Relaxed structures from a DFT study of Ti(HBr)(NH)Br2 adsorbed on N/Ti-terminated TiN(100)

They can include metastable forms and reference structures, such as a clean host or a free molecule. Learned potentials proposed many of the starting structures, and made any amorphous part.

A slab (Br3H2N49Ti49), relaxed in rev-vdW-DF2 with the first 48 atoms held:
103
Lattice="10.7848 0 0 -4.148 9.9552 0 0 0 25" pbc="T T F"
N 0.01 0 6
Ti 2.084 0.415 6
N 4.158 0.83 6
Ti 6.232 1.244 6
N 8.306 1.659 6
Ti -0.405 2.074 6
N 1.669 2.489 6
Ti 3.743 2.904 6
N 5.817 3.318 6
Ti 7.891 3.733 6
N -0.82 4.148 6
Ti 1.254 4.563 6
N 3.328 4.978 6
Ti 5.402 5.392 6
N 7.476 5.807 6
Ti -1.234 6.222 6
N 0.84 6.637 6
Ti 2.914 7.052 6
N 4.988 7.466 6
Ti 7.062 7.881 6
N -1.649 8.296 6
Ti 0.425 8.711 6
N 2.499 9.126 6
Ti 4.573 9.54 6
Ti 0.01 0 8.115
N 2.084 0.415 8.115
Ti 4.158 0.83 8.115
N 6.232 1.244 8.115
Ti 8.306 1.659 8.115
N -0.405 2.074 8.115
Ti 1.669 2.489 8.115
N 3.743 2.904 8.115
Ti 5.817 3.318 8.115
N 7.891 3.733 8.115
Ti -0.82 4.148 8.115
N 1.254 4.563 8.115
Ti 3.328 4.978 8.115
N 5.402 5.392 8.115
Ti 7.476 5.807 8.115
N -1.234 6.222 8.115
Ti 0.84 6.637 8.115
N 2.914 7.052 8.115
Ti 4.988 7.466 8.115
N 7.062 7.881 8.115
Ti -1.649 8.296 8.115
N 0.425 8.711 8.115
Ti 2.499 9.126 8.115
N 4.573 9.54 8.115
N 0.01 0.002 10.236
Ti 2.077 0.417 10.207
N 4.16 0.83 10.24
Ti 6.248 1.272 10.219
Ti -0.436 2.092 10.228
N 1.672 2.489 10.239
Ti 3.779 2.914 10.228
Ti 1.238 4.558 10.217
N 3.332 4.977 10.239
Ti 5.434 5.369 10.22
Ti -1.25 6.202 10.229
N 0.837 6.636 10.236
Ti 2.918 7.043 10.207
N 4.988 7.465 10.238
Ti 7.066 7.862 10.221
N -1.648 8.296 10.239
Ti 0.423 8.709 10.21
N 2.499 9.127 10.237
Ti 4.573 9.562 10.218
N 8.303 1.67 10.258
N 5.821 3.319 10.259
N -0.834 4.146 10.259
N 7.478 5.799 10.26
Ti 7.873 3.733 10.405
Ti 4.156 0.812 12.227
Ti 1.684 2.476 12.222
Ti 3.317 4.993 12.223
Ti 0.846 6.655 12.222
Ti 4.97 7.478 12.221
Ti -1.633 8.309 12.229
Ti 2.484 9.106 12.22
Ti -4.12 9.95 12.222
N 6.224 1.206 12.331
Ti 8.322 1.573 12.322
Ti -0.74 4.164 12.305
N 1.274 4.571 12.349
N 5.38 5.421 12.321
Ti 7.466 5.9 12.343
N 7.058 7.918 12.339
N 4.576 9.514 12.346
N 2.088 0.414 12.375
N -0.388 2.066 12.364
N 3.712 2.895 12.374
Ti 5.742 3.302 12.425
N -1.217 6.239 12.367
N 2.913 7.052 12.376
N 0.427 8.711 12.379
N 7.883 3.735 12.515
N 5.858 3.317 14.475
Ti 7.606 3.734 14.467
H 5.076 3.192 15.124
Br 7.431 6.161 15.09
Br 8.432 1.34 15.174
Br -0.339 4.059 15.226
H -0.931 2.605 15.326

A slab (Br3H2N49Ti49), relaxed in rev-vdW-DF2 with the first 48 atoms held:
103
Lattice="10.7848 0 0 -4.148 9.9552 0 0 0 25" pbc="T T F"
N 0.01 0 6
Ti 2.084 0.415 6
N 4.158 0.83 6
Ti 6.232 1.244 6
N 8.306 1.659 6
Ti -0.405 2.074 6
N 1.669 2.489 6
Ti 3.743 2.904 6
N 5.817 3.318 6
Ti 7.891 3.733 6
N -0.82 4.148 6
Ti 1.254 4.563 6
N 3.328 4.978 6
Ti 5.402 5.392 6
N 7.476 5.807 6
Ti -1.234 6.222 6
N 0.84 6.637 6
Ti 2.914 7.052 6
N 4.988 7.466 6
Ti 7.062 7.881 6
N -1.649 8.296 6
Ti 0.425 8.711 6
N 2.499 9.126 6
Ti 4.573 9.54 6
Ti 0.01 0 8.115
N 2.084 0.415 8.115
Ti 4.158 0.83 8.115
N 6.232 1.244 8.115
Ti 8.306 1.659 8.115
N -0.405 2.074 8.115
Ti 1.669 2.489 8.115
N 3.743 2.904 8.115
Ti 5.817 3.318 8.115
N 7.891 3.733 8.115
Ti -0.82 4.148 8.115
N 1.254 4.563 8.115
Ti 3.328 4.978 8.115
N 5.402 5.392 8.115
Ti 7.476 5.807 8.115
N -1.234 6.222 8.115
Ti 0.84 6.637 8.115
N 2.914 7.052 8.115
Ti 4.988 7.466 8.115
N 7.062 7.881 8.115
Ti -1.649 8.296 8.115
N 0.425 8.711 8.115
Ti 2.499 9.126 8.115
N 4.573 9.54 8.115
Ti 2.08 0.412 10.213
N 4.157 0.833 10.241
Ti 6.229 1.288 10.229
N 8.303 1.664 10.24
Ti -0.416 2.071 10.208
N 1.671 2.49 10.24
Ti 3.761 2.934 10.221
Ti 7.859 3.748 10.222
N -0.82 4.148 10.241
Ti 1.278 4.574 10.22
Ti -1.248 6.222 10.221
N 0.84 6.636 10.237
Ti 2.927 7.024 10.216
Ti 7.063 7.867 10.219
N -1.648 8.297 10.237
Ti 0.425 8.702 10.209
N 2.498 9.13 10.24
Ti 4.575 9.539 10.212
N -4.139 9.954 10.236
N 5.816 3.318 10.257
N 3.338 4.979 10.26
N 7.47 5.805 10.261
N 4.99 7.454 10.259
Ti 5.406 5.36 10.4
Ti 0.021 0.009 12.226
Ti 4.144 0.822 12.227
Ti 8.321 1.654 12.228
Ti 1.659 2.472 12.225
Ti -0.804 4.138 12.223
Ti 0.83 6.651 12.225
Ti -1.644 8.314 12.228
Ti 2.484 9.132 12.223
N 3.709 2.881 12.332
N 7.929 3.728 12.331
N 1.229 4.556 12.347
Ti 3.25 4.973 12.338
Ti 7.553 5.838 12.337
N -1.208 6.23 12.35
N 2.907 7.074 12.343
Ti 4.975 7.535 12.253
N 7.063 7.905 12.346
N 2.082 0.417 12.381
N 6.237 1.208 12.365
N -0.405 2.075 12.377
Ti 5.83 3.256 12.428
N 0.424 8.715 12.377
N 4.574 9.542 12.382
N 5.405 5.39 12.533
N 5.813 3.317 14.45
Ti 5.46 5.082 14.517
H 5.926 2.577 15.149
Br 3.029 5.264 15.105
Br 7.632 6.191 15.111
Br 5.438 4.688 17.666
H 6.853 4.866 17.851

A slab (Br3H2N49Ti49), relaxed in rev-vdW-DF2 with the first 48 atoms held:
103
Lattice="10.7848 0 0 -4.148 9.9552 0 0 0 25" pbc="T T F"
N 0.01 0 6
Ti 2.084 0.415 6
N 4.158 0.83 6
Ti 6.232 1.244 6
N 8.306 1.659 6
Ti -0.405 2.074 6
N 1.669 2.489 6
Ti 3.743 2.904 6
N 5.817 3.318 6
Ti 7.891 3.733 6
N -0.82 4.148 6
Ti 1.254 4.563 6
N 3.328 4.978 6
Ti 5.402 5.392 6
N 7.476 5.807 6
Ti -1.234 6.222 6
N 0.84 6.637 6
Ti 2.914 7.052 6
N 4.988 7.466 6
Ti 7.062 7.881 6
N -1.649 8.296 6
Ti 0.425 8.711 6
N 2.499 9.126 6
Ti 4.573 9.54 6
Ti 0.01 0 8.115
N 2.084 0.415 8.115
Ti 4.158 0.83 8.115
N 6.232 1.244 8.115
Ti 8.306 1.659 8.115
N -0.405 2.074 8.115
Ti 1.669 2.489 8.115
N 3.743 2.904 8.115
Ti 5.817 3.318 8.115
N 7.891 3.733 8.115
Ti -0.82 4.148 8.115
N 1.254 4.563 8.115
Ti 3.328 4.978 8.115
N 5.402 5.392 8.115
Ti 7.476 5.807 8.115
N -1.234 6.222 8.115
Ti 0.84 6.637 8.115
N 2.914 7.052 8.115
Ti 4.988 7.466 8.115
N 7.062 7.881 8.115
Ti -1.649 8.296 8.115
N 0.425 8.711 8.115
Ti 2.499 9.126 8.115
N 4.573 9.54 8.115
Ti 2.07 0.386 10.228
N 4.155 0.827 10.24
Ti 6.238 1.236 10.209
N 8.306 1.654 10.237
Ti -0.402 2.051 10.216
N 1.671 2.488 10.239
Ti 3.744 2.903 10.212
N 5.816 3.318 10.234
Ti 7.889 3.743 10.215
N -0.818 4.15 10.233
Ti 1.253 4.572 10.207
N 3.329 4.979 10.24
Ti 5.407 5.417 10.217
N 7.473 5.818 10.249
Ti -1.258 6.25 10.226
N 0.843 6.639 10.243
Ti 2.947 7.06 10.231
Ti 0.4 8.701 10.223
N 2.5 9.123 10.243
Ti 4.605 9.516 10.222
N 4.992 7.466 10.266
N -1.662 8.294 10.263
N -4.136 9.95 10.255
Ti 7.049 7.893 10.393
Ti 4.16 0.842 12.23
Ti 8.289 1.669 12.222
Ti 1.686 2.504 12.226
Ti 5.801 3.293 12.216
Ti -0.799 4.144 12.213
Ti 3.326 4.961 12.229
Ti 0.851 6.625 12.231
Ti 2.486 9.139 12.23
Ti -0.003 0.097 12.342
N -0.409 2.119 12.323
N 5.4 5.355 12.335
Ti 7.485 5.716 12.271
N 4.549 9.563 12.325
N 2.097 0.438 12.354
N 6.23 1.242 12.377
N 3.745 2.903 12.38
N 7.894 3.716 12.361
N 1.257 4.561 12.376
N -1.226 6.203 12.362
N 2.89 7.044 12.387
Ti 4.92 7.456 12.445
Ti -1.574 8.306 12.351
N 0.449 8.717 12.35
N 7.058 7.889 12.491
Ti 6.866 7.988 14.444
N 5.126 7.429 14.513
Br -0.153 0.442 15.042
H 4.347 7.2 15.136
Br -1.404 8.214 15.108
Br 7.215 5.401 15.287
H -2.139 5.231 15.517

A slab (Br3H2N49Ti49), relaxed in rev-vdW-DF2 with the first 48 atoms held:
103
Lattice="10.7848 0 0 -4.148 9.9552 0 0 0 25" pbc="T T F"
N 0.01 0 6
Ti 2.084 0.415 6
N 4.158 0.83 6
Ti 6.232 1.244 6
N 8.306 1.659 6
Ti -0.405 2.074 6
N 1.669 2.489 6
Ti 3.743 2.904 6
N 5.817 3.318 6
Ti 7.891 3.733 6
N -0.82 4.148 6
Ti 1.254 4.563 6
N 3.328 4.978 6
Ti 5.402 5.392 6
N 7.476 5.807 6
Ti -1.234 6.222 6
N 0.84 6.637 6
Ti 2.914 7.052 6
N 4.988 7.466 6
Ti 7.062 7.881 6
N -1.649 8.296 6
Ti 0.425 8.711 6
N 2.499 9.126 6
Ti 4.573 9.54 6
Ti 0.01 0 8.115
N 2.084 0.415 8.115
Ti 4.158 0.83 8.115
N 6.232 1.244 8.115
Ti 8.306 1.659 8.115
N -0.405 2.074 8.115
Ti 1.669 2.489 8.115
N 3.743 2.904 8.115
Ti 5.817 3.318 8.115
N 7.891 3.733 8.115
Ti -0.82 4.148 8.115
N 1.254 4.563 8.115
Ti 3.328 4.978 8.115
N 5.402 5.392 8.115
Ti 7.476 5.807 8.115
N -1.234 6.222 8.115
Ti 0.84 6.637 8.115
N 2.914 7.052 8.115
Ti 4.988 7.466 8.115
N 7.062 7.881 8.115
Ti -1.649 8.296 8.115
N 0.425 8.711 8.115
Ti 2.499 9.126 8.115
N 4.573 9.54 8.115
Ti 6.21 1.237 10.219
N 8.309 1.66 10.239
Ti -0.364 2.054 10.227
Ti 3.718 2.876 10.228
N 5.814 3.318 10.241
Ti 7.898 3.729 10.209
N -0.818 4.146 10.238
Ti 1.257 4.533 10.222
N 3.329 4.975 10.24
Ti 5.404 5.392 10.214
N 7.476 5.809 10.24
Ti -1.237 6.246 10.22
N 0.839 6.636 10.241
Ti 2.906 7.057 10.208
N 4.989 7.466 10.24
Ti 7.079 7.907 10.226
Ti 0.392 8.733 10.226
N 2.497 9.126 10.238
Ti 4.594 9.547 10.219
N 0.02 0.001 10.262
N 4.148 0.828 10.262
N 1.672 2.481 10.255
N -1.652 8.306 10.262
Ti 2.084 0.415 10.407
Ti 8.293 1.672 12.224
Ti 5.825 3.338 12.229
Ti -0.837 4.156 12.22
Ti 3.341 4.992 12.224
Ti 7.462 5.795 12.23
Ti 0.856 6.632 12.227
Ti 4.981 7.447 12.228
Ti 2.511 9.111 12.224
N 6.266 1.252 12.331
N -0.426 2.092 12.34
N 3.759 2.933 12.344
N -1.23 6.187 12.331
N 7.041 7.856 12.341
N 0.449 8.696 12.338
N 4.54 9.531 12.331
Ti 4.238 0.847 12.356
Ti 1.658 2.55 12.402
N 7.89 3.734 12.376
N 1.251 4.589 12.357
N 5.401 5.392 12.38
N 2.915 7.05 12.375
Ti -1.636 8.218 12.363
Ti 6.568 9.937 12.356
N 2.086 0.403 12.484
Ti 2.077 0.45 14.432
N 1.675 2.466 14.567
Br 10.436 0.039 15.046
Br 4.476 1.003 15.046
H 0.778 2.719 14.992
H 2.406 3.043 14.993
Br -1.581 7.957 15.038
